Relaxed surfaces of Ti6PtSb (Pm-3)

Miller indices refer to the conventional cell with roughly a = 5.1 Å. A slab's termination, or an adsorbate's site, needn't be the most stable one. Unless it was free, the lattice is the bulk crystal's, which may come from another functional.

A (100) slab (3 Pt, 3 Sb and 18 Ti atoms), relaxed in r2SCAN with the first 8 atoms held:
24
Lattice="5.1071 0 0 0 5.1071 0 0 0 28.6915" pbc="T T F"
Ti 0 2.554 12.457
Pt 0 0 13.681
Ti 2.554 1.224 13.681
Ti 2.554 3.883 13.681
Ti 0 2.554 14.904
Ti 1.224 0 16.234
Ti 3.883 0 16.234
Sb 2.554 2.554 16.234
Ti 0 2.554 7.493
Pt 0 0 8.607
Ti 2.554 1.264 8.628
Ti 2.554 3.843 8.628
Ti 0 2.554 9.798
Ti 1.242 0 11.156
Ti 3.865 0 11.156
Sb 2.554 2.554 11.154
Ti 0 2.554 17.601
Pt 0 0 18.742
Ti 2.554 1.25 18.814
Ti 2.554 3.857 18.814
Ti 0 2.554 20.23
Ti 1.258 0 21.114
Ti 3.849 0 21.114
Sb 2.554 2.554 21.51

A (111) slab (8 Pt, 8 Sb and 48 Ti atoms), relaxed in r2SCAN:
64
Lattice="7.2226 0 0 0 12.5099 0 0 0 26.4944" pbc="T T F"
Sb 7.211 12.506 7.303
Ti 1.579 2.373 8.135
Ti 1.264 9.948 8.137
Ti 4.383 0.17 8.156
Ti 4.896 3.63 8.19
Ti 0.695 6.483 8.165
Ti 5.256 8.679 8.194
Pt 0.017 4.189 8.999
Pt 3.6 10.41 9.028
Ti 1.752 0.04 9.569
Ti 6.297 1.501 9.566
Ti 2.763 4.73 9.554
Ti 5.372 6.298 9.56
Ti 2.714 7.752 9.566
Ti 6.393 10.958 9.571
Sb 3.598 2.083 10.206
Sb 0.015 8.341 10.22
Ti 0.887 2.543 11.02
Ti 5.354 4.21 11.008
Ti 0.972 5.759 11.02
Ti 4.507 8.779 11.023
Ti 1.758 10.482 11.036
Ti 4.585 12.013 11.024
Pt 0.002 0.001 11.775
Pt 3.611 6.254 11.778
Ti 2.672 0.561 12.53
Ti 5.407 2.028 12.526
Ti 2.755 3.665 12.528
Ti 6.28 6.806 12.529
Ti 1.796 8.296 12.53
Ti 6.371 9.922 12.528
Sb 7.216 4.166 13.242
Sb 3.617 10.429 13.252
Ti 5.427 0.057 13.968
Ti 0.939 1.524 13.964
Ti 4.462 4.673 13.966
Ti 1.815 6.299 13.964
Ti 4.554 7.789 13.965
Ti 0.856 10.93 13.967
Pt 3.61 2.084 14.72
Pt 0 8.341 14.717
Ti 6.249 2.582 15.47
Ti 1.854 4.112 15.459
Ti 6.327 5.816 15.471
Ti 2.639 8.836 15.474
Ti 5.48 10.385 15.486
Ti 2.724 12.052 15.475
Sb 0.013 0.002 16.288
Sb 3.596 6.254 16.274
Ti 4.537 0.584 16.929
Ti 1.859 2.045 16.925
Ti 4.441 3.637 16.924
Ti 0.897 6.843 16.929
Ti 5.462 8.297 16.935
Ti 0.849 9.865 16.941
Pt 0.012 4.185 17.466
Pt 3.594 10.405 17.496
Ti 6.451 1.915 18.338
Ti 5.578 5.916 18.301
Ti 2.916 8.112 18.33
Ti 5.938 10.965 18.304
Ti 2.347 4.647 18.358
Ti 2.032 12.222 18.359
Sb 3.623 2.089 19.192

A (210) slab (10 Pt, 10 Sb and 60 Ti atoms), relaxed in r2SCAN:
80
Lattice="5.1071 0 0 0 22.8398 0 0 0 26.1199" pbc="T T F"
Pt 0 22.588 7.679
Ti 0 4.844 8.135
Ti 0 16.227 8.193
Ti 2.554 0.472 8.316
Sb 2.554 3.452 8.254
Sb 2.554 14.812 8.286
Ti 2.554 11.761 8.502
Ti 2.554 6.321 8.613
Ti 2.554 17.682 8.626
Ti 1.267 20.432 8.629
Ti 3.84 20.432 8.629
Ti 1.306 9.068 8.667
Ti 3.801 9.068 8.667
Ti 0 2.316 9.088
Ti 0 13.688 9.197
Pt 0 6.897 9.676
Pt 0 18.29 9.677
Ti 0 0.08 10.178
Ti 0 11.395 10.17
Ti 2.554 1.732 10.67
Ti 1.246 4.549 10.698
Ti 3.861 4.549 10.698
Ti 2.554 13.126 10.714
Ti 1.249 15.947 10.732
Ti 3.858 15.947 10.732
Ti 2.554 18.824 10.745
Ti 2.554 7.409 10.764
Sb 2.554 21.723 10.79
Sb 2.554 10.268 10.87
Ti 0 20.561 11.415
Ti 0 9.105 11.461
Pt 0 2.295 11.86
Pt 0 13.681 11.895
Ti 0 6.896 12.517
Ti 0 18.321 12.487
Ti 2.554 2.828 12.938
Ti 1.221 0.005 13.041
Ti 3.886 0.005 13.041
Ti 2.554 14.23 12.98
Sb 2.554 5.71 13.06
Ti 1.221 11.415 13.079
Ti 3.886 11.415 13.079
Sb 2.554 17.13 13.06
Ti 2.554 20.03 13.14
Ti 2.554 8.591 13.181
Ti 0 4.524 13.603
Ti 0 15.939 13.633
Pt 0 20.578 14.224
Pt 0 9.125 14.26
Ti 0 2.315 14.659
Ti 0 13.699 14.705
Sb 2.554 1.152 15.25
Sb 2.554 12.537 15.33
Ti 2.554 4.011 15.356
Ti 1.246 6.871 15.422
Ti 3.861 6.871 15.422
Ti 2.554 15.435 15.375
Ti 1.249 18.312 15.388
Ti 3.858 18.312 15.388
Ti 2.554 21.134 15.406
Ti 2.554 9.688 15.45
Ti 0 0.025 15.95
Ti 0 11.34 15.942
Pt 0 4.523 16.444
Pt 0 15.969 16.443
Ti 0 20.572 16.923
Ti 0 9.104 17.032
Ti 1.306 2.352 17.453
Ti 3.801 2.352 17.453
Ti 2.554 5.099 17.506
Ti 1.267 13.828 17.49
Ti 3.84 13.828 17.49
Ti 2.554 16.578 17.494
Ti 2.554 22.499 17.618
Ti 2.554 10.948 17.804
Sb 2.554 19.448 17.834
Sb 2.554 7.968 17.866
Ti 0 18.033 17.927
Ti 0 6.576 17.985
Pt 0 11.671 18.441

A (211) slab (5 Pt, 5 Sb and 30 Ti atoms), relaxed in r2SCAN:
40
Lattice="7.2226 0 0 0 8.8458 0 0 0 24.1258" pbc="T T F"
Ti 5.934 6.606 7.527
Sb 3.645 1.385 7.735
Ti 0.969 2.464 7.655
Ti 1.856 7.872 7.841
Ti 5.477 3.621 7.884
Pt 3.56 5.836 8.13
Ti 6.394 0.766 8.426
Ti 0.785 5.179 8.393
Ti 2.713 3.7 9.406
Ti 4.473 8.128 9.526
Ti 1.83 0.724 9.927
Pt 7.222 2.938 10.003
Ti 5.488 5.074 9.98
Sb 7.209 7.375 9.977
Ti 4.564 2.172 10.44
Ti 2.722 6.691 10.505
Ti 6.286 0.77 11.512
Ti 0.865 5.13 11.542
Ti 1.804 2.174 11.988
Pt 3.611 0 12.063
Sb 3.611 4.423 12.063
Ti 5.418 6.672 12.137
Ti 6.357 3.716 12.584
Ti 0.937 8.076 12.614
Ti 4.5 2.154 13.621
Ti 2.659 6.674 13.686
Sb 0.014 1.471 14.149
Ti 1.735 3.772 14.146
Pt 0.001 5.907 14.122
Ti 5.393 8.122 14.199
Ti 2.75 0.718 14.6
Ti 4.51 5.146 14.72
Ti 6.437 3.667 15.733
Ti 0.829 8.08 15.7
Pt 3.662 3.009 15.995
Ti 1.745 5.225 16.242
Ti 5.367 0.974 16.284
Sb 3.578 7.46 16.391
Ti 6.254 6.381 16.471
Ti 1.288 2.24 16.599

A (110) slab (6 Pt, 6 Sb and 36 Ti atoms), relaxed in r2SCAN:
48
Lattice="7.2226 0 0 0 10.2143 0 0 0 25.5339" pbc="T T F"
Ti 5.157 6.214 7.733
Ti 5.157 9.107 7.733
Ti 1.195 5.121 8.347
Ti 2.799 7.661 8.298
Ti 1.195 10.201 8.347
Ti 2.787 2.554 8.475
Sb 0.009 2.554 8.981
Sb 0.034 7.661 9.004
Pt 3.605 0.066 9.246
Pt 3.605 5.041 9.246
Ti 6.352 5.117 10.042
Ti 4.563 7.661 10.039
Ti 6.352 10.205 10.042
Ti 4.482 2.554 10.076
Ti 1.768 6.352 10.914
Ti 1.768 8.969 10.914
Ti 1.739 1.241 10.966
Ti 1.739 3.867 10.966
Ti 4.596 0.003 11.859
Ti 6.34 2.554 11.852
Ti 4.596 5.105 11.859
Ti 6.413 7.661 11.871
Sb 3.629 7.661 12.744
Pt 0 0 12.767
Sb 3.594 2.554 12.79
Pt 0 5.107 12.767
Ti 0.81 2.554 13.663
Ti 2.627 5.11 13.674
Ti 0.882 7.661 13.682
Ti 2.627 10.212 13.674
Ti 5.454 1.245 14.62
Ti 5.454 3.862 14.62
Ti 5.484 6.348 14.568
Ti 5.484 8.974 14.568
Ti 0.871 0.009 15.491
Ti 2.66 2.554 15.495
Ti 0.871 5.098 15.491
Ti 2.741 7.661 15.458
Pt 3.617 5.173 16.288
Pt 3.617 10.149 16.288
Sb 7.188 2.554 16.53
Sb 7.214 7.661 16.553
Ti 4.435 7.661 17.059
Ti 6.028 0.013 17.186
Ti 4.423 2.554 17.236
Ti 6.028 5.094 17.186
Ti 2.066 1.107 17.801
Ti 2.066 4 17.801

A (201) slab (10 Pt, 10 Sb and 60 Ti atoms), relaxed in r2SCAN:
80
Lattice="5.1071 0 0 0 22.8398 0 0 0 26.1199" pbc="T T F"
Sb 2.554 1.206 7.266
Ti 2.554 19.562 8.025
Ti 2.554 8.271 8.074
Ti 0 0.501 8.27
Ti 0 11.97 8.439
Ti 0 6.657 8.505
Ti 0 17.914 8.473
Pt 0 9.306 8.6
Pt 0 20.609 8.621
Ti 1.24 3.336 8.662
Ti 3.867 3.336 8.662
Ti 1.18 14.686 8.71
Ti 3.927 14.686 8.71
Ti 2.554 21.677 9.032
Ti 2.554 10.328 9.126
Sb 2.554 5.768 9.49
Sb 2.554 17.121 9.512
Ti 2.554 1.118 10.167
Ti 2.554 12.562 10.203
Ti 0 5.183 10.737
Ti 1.241 19.367 10.747
Ti 3.866 19.367 10.747
Ti 0 22.362 10.707
Pt 0 2.239 10.753
Ti 1.244 7.986 10.78
Ti 3.864 7.986 10.78
Ti 0 10.983 10.791
Ti 0 16.583 10.785
Pt 0 13.686 10.872
Ti 2.554 3.403 11.277
Ti 2.554 14.819 11.342
Sb 2.554 21.672 11.909
Sb 2.554 10.275 11.979
Ti 2.554 5.783 12.467
Ti 2.554 17.202 12.491
Ti 1.231 1.138 13.012
Ti 3.876 1.138 13.012
Ti 0 4.022 12.962
Ti 0 15.45 13.023
Pt 0 6.852 13.06
Ti 1.231 12.566 13.108
Ti 3.876 12.566 13.108
Pt 0 18.272 13.06
Ti 0 21.093 13.097
Ti 0 9.682 13.158
Ti 2.554 19.342 13.629
Ti 2.554 7.921 13.653
Sb 2.554 3.429 14.141
Sb 2.554 14.872 14.211
Ti 2.554 10.301 14.843
Ti 2.554 21.725 14.778
Pt 0 0.017 15.248
Ti 0 2.721 15.329
Ti 1.244 5.718 15.34
Ti 3.864 5.718 15.34
Ti 0 19.96 15.335
Ti 0 8.521 15.382
Pt 0 11.465 15.367
Ti 0 14.182 15.413
Ti 1.241 17.177 15.373
Ti 3.866 17.177 15.373
Ti 2.554 1.142 15.917
Ti 2.554 12.586 15.953
Sb 2.554 7.936 16.63
Sb 2.554 19.423 16.608
Ti 2.554 3.376 16.994
Ti 2.554 14.867 17.088
Ti 1.18 21.858 17.41
Ti 3.927 21.858 17.41
Pt 0 4.398 17.52
Ti 1.24 10.368 17.458
Ti 3.867 10.368 17.458
Pt 0 15.934 17.499
Ti 0 7.047 17.615
Ti 0 18.63 17.647
Ti 0 1.734 17.681
Ti 0 13.203 17.85
Ti 2.554 5.433 18.046
Ti 2.554 16.982 18.095
Sb 2.554 12.498 18.854

A (312) slab (8 Pt, 8 Sb and 48 Ti atoms), relaxed in r2SCAN:
64
Lattice="8.8458 0 0 -2.9486 11.0327 0 0 0 25.0222" pbc="T T F"
Ti 4.851 9.318 7.478
Sb -1.539 7.844 7.626
Ti 1.093 1.231 7.702
Ti 3.685 5.459 7.785
Ti 2.076 10.621 7.895
Ti 0.695 6.096 8.012
Pt 2.827 7.889 8.001
Ti -0.648 3.424 8.248
Ti 4.95 2.595 8.683
Ti 6.741 5.259 8.83
Sb 7.35 0.795 8.935
Pt 3.012 0.768 9.139
Ti 2.165 3.621 9.079
Ti 0.726 9.067 9.098
Ti -2.272 10.026 9.41
Ti 5.202 7.302 9.532
Ti 2.137 6.422 10.127
Ti 3.764 9.271 10.154
Ti 0.72 2.001 10.404
Ti -0.739 7.471 10.412
Pt 0.005 4.741 10.487
Sb 4.421 4.728 10.453
Ti 5.185 0.271 10.806
Ti 6.628 2.928 10.803
Ti -0.804 10.41 11.447
Ti 3.709 2.144 11.455
Ti 8.049 0.359 11.818
Ti 6.681 5.951 11.809
Pt 5.917 8.665 11.829
Sb 1.486 8.68 11.852
Ti 2.182 4.171 12.172
Ti 3.724 6.888 12.232
Ti -0.775 3.357 12.79
Ti 0.767 6.074 12.85
Sb 1.462 1.564 13.171
Pt 5.877 1.58 13.193
Ti 5.113 4.294 13.214
Ti 3.745 9.886 13.204
Ti -0.76 8.101 13.567
Ti 0.804 10.868 13.576
Ti 5.166 7.316 14.219
Ti -2.237 9.973 14.216
Pt 2.943 5.503 14.535
Ti 3.687 2.774 14.611
Sb -1.473 5.517 14.569
Ti 2.229 8.244 14.619
Ti 8.03 0.973 14.868
Ti 0.811 3.823 14.895
Ti 6.593 2.942 15.491
Ti 5.221 0.218 15.612
Ti 2.223 1.178 15.924
Ti 0.784 6.624 15.943
Pt -0.064 9.477 15.883
Sb 4.444 9.45 16.087
Ti 5.054 4.985 16.192
Ti -2.001 7.65 16.339
Ti 3.597 6.821 16.775
Pt 0.121 2.356 17.021
Ti 2.254 4.149 17.01
Ti -2.076 10.657 17.127
Ti -0.737 4.786 17.238
Ti 1.855 9.014 17.321
Sb 4.487 2.4 17.397
Ti 6.943 0.926 17.544

A (221) slab (12 Pt, 12 Sb and 72 Ti atoms), relaxed in r2SCAN:
96
Lattice="11.4199 0 0 -4.568 13.7039 0 0 0 24.9851" pbc="T T F"
Ti 2.021 1.383 7.429
Ti 7.3 1.446 7.613
Pt 4.599 1.543 7.76
Ti -1.417 4.918 8.064
Sb 5.713 5.754 8.115
Ti -3.618 11.945 8.053
Sb 3.576 12.525 8.098
Ti 10.291 0.913 8.277
Ti 3.439 4.031 8.254
Ti 7.74 7.751 8.325
Ti 1.069 11.113 8.455
Ti -1.18 12.885 8.729
Ti 1.188 5.93 8.756
Ti 4.329 9.839 9.045
Ti -1.583 10.008 9.04
Ti 0.681 3.065 9.072
Ti 6.351 3.055 9.101
Pt 9.057 2.96 9.164
Pt 6.925 9.918 9.291
Ti 3.333 6.73 9.513
Ti 1.148 13.635 9.564
Sb -1.168 7.269 9.77
Sb 1.14 0.377 9.938
Ti 7.977 5.609 9.939
Ti 1.183 9.017 9.878
Ti 3.387 2.143 9.954
Ti 5.711 12.419 9.98
Ti 8.051 0.689 10.379
Ti 5.709 7.553 10.382
Ti -0.561 4.587 10.723
Ti 5.135 4.583 10.729
Ti 2.905 11.425 10.736
Pt 2.29 4.551 10.798
Ti -2.75 11.412 10.8
Pt 0.016 11.407 10.847
Ti 10.249 1.491 11.214
Ti 7.963 8.318 11.219
Ti 7.993 3.681 11.602
Ti 1.1 7.048 11.606
Sb 3.429 8.76 11.607
Ti 5.685 10.533 11.649
Ti 3.425 0.15 11.727
Sb 5.721 1.879 11.679
Ti 1.195 2.297 12.084
Ti -1.098 9.135 12.056
Ti 4.007 6.043 12.439
Pt 6.844 6.09 12.468
Ti -1.747 6.178 12.498
Ti 1.747 12.855 12.487
Pt 4.576 12.943 12.517
Ti -4.007 12.99 12.546
Ti 3.373 3.033 12.901
Ti 1.098 9.898 12.929
Sb 10.267 3.45 13.306
Ti 1.143 5.179 13.258
Ti 5.735 8.5 13.336
Ti 7.995 1.648 13.383
Sb 7.99 10.273 13.379
Ti -1.1 11.985 13.379
Ti 5.738 3.838 13.771
Ti 3.457 10.715 13.766
Pt -0.016 7.627 14.138
Pt 2.278 0.778 14.187
Ti 2.75 7.622 14.185
Ti 8.515 7.608 14.249
Ti 5.129 0.742 14.262
Ti 10.853 0.746 14.256
Ti 7.937 4.64 14.607
Ti 5.711 11.48 14.603
Ti 1.181 3.186 15.032
Sb 3.428 4.952 15.047
Ti 5.708 6.614 15.005
Ti 3.443 13.424 15.046
Ti -1.183 10.017 15.107
Sb 1.168 11.764 15.216
Ti -1.148 5.398 15.421
Ti -3.333 12.304 15.472
Pt 4.495 9.115 15.694
Pt 6.931 2.369 15.821
Ti 3.887 2.264 15.913
Ti 9.637 2.275 15.885
Ti 1.583 9.025 15.945
Ti 7.091 9.194 15.94
Ti -1.188 13.103 16.229
Ti 1.18 6.148 16.256
Ti -1.069 7.92 16.53
Ti 1.129 1.298 16.731
Ti 5.697 4.416 16.708
Ti 3.679 11.283 16.66
Ti 5.985 0.411 16.921
Sb 7.844 6.508 16.887
Ti 3.618 7.088 16.932
Sb 5.707 13.279 16.87
Pt -0.031 3.786 17.225
Ti 8.688 3.884 17.372
Ti 2.547 3.946 17.556

A (321) slab (8 Pt, 8 Sb and 48 Ti atoms), relaxed in r2SCAN with the first 24 atoms held:
64
Lattice="8.8458 0 0 2.9486 11.0327 0 0 0 25.5911" pbc="T T F"
Ti 8.078 4.884 11.416
Ti 6.665 7.675 11.445
Ti 3.716 6.666 11.715
Sb 4.423 9.457 11.743
Pt 8.846 9.457 11.743
Ti 2.181 1.215 11.772
Ti 8.078 0.205 12.042
Ti 6.665 2.996 12.071
Ti 5.129 0.944 12.781
Ti 3.716 3.735 12.81
Ti 0.768 2.725 13.08
Sb 1.474 5.516 13.108
Pt 5.897 5.516 13.108
Ti 11.027 8.307 13.137
Ti 8.078 7.298 13.407
Ti 6.665 10.089 13.435
Ti 5.129 8.037 14.146
Ti 3.716 10.827 14.175
Ti 9.614 9.818 14.445
Pt 2.949 1.576 14.473
Sb 7.372 1.576 14.473
Ti 8.078 4.367 14.502
Ti 5.129 3.357 14.772
Ti 3.716 6.148 14.8
Sb 10.173 10.225 7.505
Ti 3.613 8.631 7.552
Ti 8.265 1.834 7.84
Ti 9.907 7.382 7.828
Ti 4.944 0.97 7.94
Pt 5.785 10.272 8.022
Ti 3.609 4.094 8.153
Ti 2.192 1.855 8.699
Ti 9.505 4.338 8.691
Sb 7.4 6.282 8.847
Ti 6.703 3.451 9.026
Pt 2.952 6.338 9.1
Ti 8.1 9.077 9.098
Ti 5.096 7.994 9.372
Ti 3.635 10.924 9.376
Ti 6.619 0.599 9.998
Ti 10.979 8.905 10.016
Sb 4.418 2.384 10.364
Pt 8.838 2.374 10.431
Ti 5.218 5.116 10.424
Ti 6.699 10.631 10.382
Ti 2.182 4.139 10.684
Ti 9.595 6.929 10.695
Ti 2.221 4.095 15.472
Ti 9.604 6.946 15.494
Ti 6.607 5.924 15.751
Pt 2.966 8.677 15.844
Ti 5.196 0.461 15.906
Sb 7.336 8.683 15.916
Ti 5.274 10.626 16.137
Ti 0.727 2.118 16.15
Ti 8.215 0.106 16.776
Ti 6.79 3.002 16.918
Ti 3.511 2.123 16.983
Pt 8.905 4.601 16.962
Ti 4.881 7.617 17.044
Sb 4.533 4.784 17.333
Ti 9.739 8.975 17.381
Ti 2.137 6.283 17.479
Ti 8.145 6.791 17.879
